Relaxed structures from a DFT study of Cl2 adsorbed on dried amorphous SiO2, with strained, exposed Si and 1.4 free OH per nm²

They can include metastable forms and reference structures, such as a clean host or a free molecule. Learned potentials proposed many of the starting structures, and made any amorphous part.

A slab (Cl2H8O58Si29), relaxed in r2SCAN+rVV10 with the first 34 atoms held:
97
Lattice="12.0481 0 0 -0.1842 12.0409 0 0 0 27" pbc="T T F"
H 6.495 8.504 5
H 1.397 2.37 5.221
H 5.891 4.253 5.189
H 11.44 11.547 5.236
O 0.269 11.591 5.618
O 0.771 2.226 5.933
O 8.161 3.645 6.092
H 10.633 4.226 6.212
Si 6.606 3.958 6.436
Si 6.571 8.685 6.449
Si 0.771 0.764 6.654
O 7.192 10.182 6.744
H 2.94 4.14 6.884
Si 9.444 3.98 7.027
O 5.941 2.668 7.147
O 7.549 7.546 7.092
O 5.076 8.57 7.086
O 2.237 0.405 7.21
O 6.488 5.182 7.481
O 9.145 0.083 7.704
O 11.695 0.874 7.784
O 9.067 5.368 7.81
O 3.884 10.753 7.875
O 9.703 2.679 7.951
Si 7.654 6.183 7.968
Si 7.948 10.878 8
Si 3.326 0.06 8.346
Si 10.2 1.178 8.301
Si 4.285 9.267 8.312
O 8.806 9.659 8.647
O 2.967 8.441 8.835
O 6.863 11.426 9.101
O 5.329 9.28 9.562
O 2.308 11.819 9.685
Si 2.997 4.297 8.356
O 3.092 5.889 8.52
O 4.483 1.14 8.648
Si 5.346 2.496 8.632
O 4.354 3.697 9.01
O 1.763 3.649 9.205
O 6.615 2.587 9.629
O 7.387 6.403 9.551
Si 2.866 7.039 9.604
O 10.442 1.068 9.872
O 1.41 6.782 10.271
Si 9.111 9.518 10.272
O 9.166 3.232 10.555
O 4.096 7.124 10.67
O 10.533 10.151 10.698
Si 7.064 11.611 10.687
Si 7.73 2.508 10.768
O 11.815 3.16 10.841
Si 1.378 3.324 10.759
O 9.011 7.99 10.783
O 8.119 0.924 10.94
Si 10.466 2.297 10.918
Si 7.731 7.007 11.013
Si 5.045 8.424 10.958
O 7.959 10.333 11.084
Si 2.021 0.293 11.157
O 2.098 1.931 11.212
O 6.453 7.878 11.524
O 0.299 11.912 11.467
O 5.777 11.907 11.636
O 1.78 4.622 11.684
Si 1.2 6.162 11.761
O 4.301 9.39 12.011
Si 11.327 10.759 11.985
O 8.058 5.896 12.143
O 7.17 3.006 12.169
O 10.257 1.603 12.346
O 11.731 6.105 12.338
O 2.804 11.634 12.257
O 0.212 9.567 12.557
O 1.925 7.312 12.68
Si 3.587 10.432 13.025
O 10.211 11.322 13.085
Si 9.291 0.519 13.175
Si 6.235 0.071 13.274
O 7.663 11.693 13.336
Si 1.18 8.579 13.415
Si 7.489 2.663 13.727
Si 8.246 5.69 13.764
Si 11.403 6.342 13.94
O 2.452 9.556 13.869
O 4.831 11.169 13.865
O 6.219 1.58 13.958
Cl 0.425 2.031 14.053
O 9.794 6.125 14.099
O 8.781 1.757 14.175
O 7.807 4.175 14.27
O 0.06 7.788 14.353
H 7.337 7.588 14.527
O 7.238 6.638 14.599
H 11.903 4.353 14.845
Cl 2.241 2.199 14.876
O 0.133 5.273 14.872

A slab (Cl2H8O58Si29), relaxed in r2SCAN+rVV10 with the first 34 atoms held:
97
Lattice="12.0481 0 0 -0.1842 12.0409 0 0 0 27" pbc="T T F"
H 6.495 8.504 5
H 1.397 2.37 5.221
H 5.891 4.253 5.189
H 11.44 11.547 5.236
O 0.269 11.591 5.618
O 0.771 2.226 5.933
O 8.161 3.645 6.092
H 10.633 4.226 6.212
Si 6.606 3.958 6.436
Si 6.571 8.685 6.449
Si 0.771 0.764 6.654
O 7.192 10.182 6.744
H 2.94 4.14 6.884
Si 9.444 3.98 7.027
O 5.941 2.668 7.147
O 7.549 7.546 7.092
O 5.076 8.57 7.086
O 2.237 0.405 7.21
O 6.488 5.182 7.481
O 9.145 0.083 7.704
O 11.695 0.874 7.784
O 9.067 5.368 7.81
O 3.884 10.753 7.875
O 9.703 2.679 7.951
Si 7.654 6.183 7.968
Si 7.948 10.878 8
Si 3.326 0.06 8.346
Si 10.2 1.178 8.301
Si 4.285 9.267 8.312
O 8.806 9.659 8.647
O 2.967 8.441 8.835
O 6.863 11.426 9.101
O 5.329 9.28 9.562
O 2.308 11.819 9.685
Si 2.98 4.295 8.354
O 3.073 5.887 8.518
Si 5.341 2.506 8.634
O 4.484 1.142 8.652
O 4.335 3.697 9.006
O 1.747 3.645 9.207
O 6.592 2.644 9.649
O 7.396 6.403 9.552
Si 2.861 7.04 9.601
O 10.468 1.08 9.87
O 1.402 6.792 10.267
Si 9.11 9.525 10.277
O 9.17 3.247 10.539
O 4.092 7.122 10.667
O 10.524 10.17 10.725
Si 7.073 11.621 10.681
Si 7.737 2.514 10.756
Si 1.373 3.327 10.766
O 9.016 7.994 10.784
O 8.12 0.935 10.852
Si 10.459 2.302 10.921
O 11.814 3.162 10.883
Si 7.741 7.005 11.016
Si 5.051 8.417 10.953
O 7.953 10.335 11.084
Si 2.031 0.298 11.161
O 2.098 1.938 11.23
O 6.45 7.858 11.521
O 0.313 11.922 11.492
O 5.795 11.923 11.644
O 1.784 4.634 11.679
Si 1.205 6.174 11.758
O 4.315 9.384 12.013
Si 11.335 10.769 12.004
O 8.072 5.882 12.139
O 7.223 2.956 12.195
O 10.21 1.604 12.337
O 2.826 11.639 12.253
O 11.746 6.123 12.354
O 0.224 9.571 12.561
O 1.938 7.335 12.663
Si 3.612 10.437 13.021
O 10.261 11.337 13.139
Si 9.335 0.523 13.227
Si 6.268 0.067 13.277
O 7.701 11.714 13.31
Si 1.197 8.595 13.416
Si 7.546 2.65 13.757
Si 8.277 5.703 13.761
O 2.475 9.563 13.871
O 4.856 11.171 13.863
O 6.264 1.563 13.998
Cl 4.029 5.675 13.999
Si 11.415 6.361 13.955
Cl 4.555 3.748 14.085
O 9.81 6.151 14.114
O 8.823 1.738 14.254
O 7.881 4.169 14.27
O 0.101 7.793 14.368
H 6.4 6.589 14.571
O 7.35 6.74 14.58
O 0.125 5.266 14.881
H 11.739 4.421 15.013

A slab (Cl2H8O58Si29), relaxed in r2SCAN+rVV10 with the first 34 atoms held:
97
Lattice="12.0481 0 0 -0.1842 12.0409 0 0 0 27" pbc="T T F"
H 6.495 8.504 5
H 1.397 2.37 5.221
H 5.891 4.253 5.189
H 11.44 11.547 5.236
O 0.269 11.591 5.618
O 0.771 2.226 5.933
O 8.161 3.645 6.092
H 10.633 4.226 6.212
Si 6.606 3.958 6.436
Si 6.571 8.685 6.449
Si 0.771 0.764 6.654
O 7.192 10.182 6.744
H 2.94 4.14 6.884
Si 9.444 3.98 7.027
O 5.941 2.668 7.147
O 7.549 7.546 7.092
O 5.076 8.57 7.086
O 2.237 0.405 7.21
O 6.488 5.182 7.481
O 9.145 0.083 7.704
O 11.695 0.874 7.784
O 9.067 5.368 7.81
O 3.884 10.753 7.875
O 9.703 2.679 7.951
Si 7.654 6.183 7.968
Si 7.948 10.878 8
Si 3.326 0.06 8.346
Si 10.2 1.178 8.301
Si 4.285 9.267 8.312
O 8.806 9.659 8.647
O 2.967 8.441 8.835
O 6.863 11.426 9.101
O 5.329 9.28 9.562
O 2.308 11.819 9.685
Si 2.973 4.292 8.356
O 3.051 5.884 8.534
Si 5.34 2.508 8.635
O 4.484 1.143 8.652
O 4.333 3.701 9.003
O 1.742 3.627 9.2
O 7.388 6.406 9.55
O 6.59 2.651 9.65
Si 2.857 7.045 9.611
O 10.461 1.073 9.869
O 1.402 6.819 10.292
Si 9.113 9.53 10.276
O 9.17 3.243 10.545
O 4.098 7.123 10.667
O 10.528 10.165 10.728
Si 7.069 11.624 10.682
Si 7.732 2.52 10.762
Si 1.366 3.318 10.761
O 9.015 7.997 10.782
O 8.11 0.941 10.858
Si 10.455 2.292 10.924
O 11.808 3.152 10.877
Si 7.742 7.008 11.007
Si 5.052 8.419 10.956
O 7.956 10.339 11.084
Si 2.032 0.293 11.163
O 2.093 1.933 11.231
O 6.458 7.867 11.531
O 0.317 11.908 11.5
O 5.793 11.922 11.647
O 1.777 4.632 11.661
Si 1.205 6.169 11.771
O 4.322 9.386 12.016
Si 11.341 10.754 12.012
O 8.079 5.891 12.132
O 7.221 2.976 12.198
O 10.212 1.578 12.332
O 2.831 11.637 12.253
O 11.747 6.117 12.373
O 0.229 9.546 12.555
O 1.951 7.297 12.706
Si 3.616 10.438 13.025
O 10.261 11.317 13.147
Si 9.336 0.511 13.233
Si 6.265 0.08 13.281
O 7.697 11.703 13.318
Si 1.208 8.58 13.422
Si 8.273 5.678 13.747
Si 7.546 2.644 13.758
O 2.477 9.561 13.869
O 4.861 11.169 13.868
O 6.263 1.575 13.989
Si 11.398 6.361 13.967
O 9.784 6.197 14.104
O 8.822 1.731 14.247
O 7.888 4.164 14.276
H 7.139 7.531 14.323
O 0.104 7.792 14.383
Cl 4.82 5.401 14.614
O 7.2 6.601 14.557
Cl 3.123 4.329 14.697
O -0.044 5.196 14.914
H 0.862 5.301 15.217
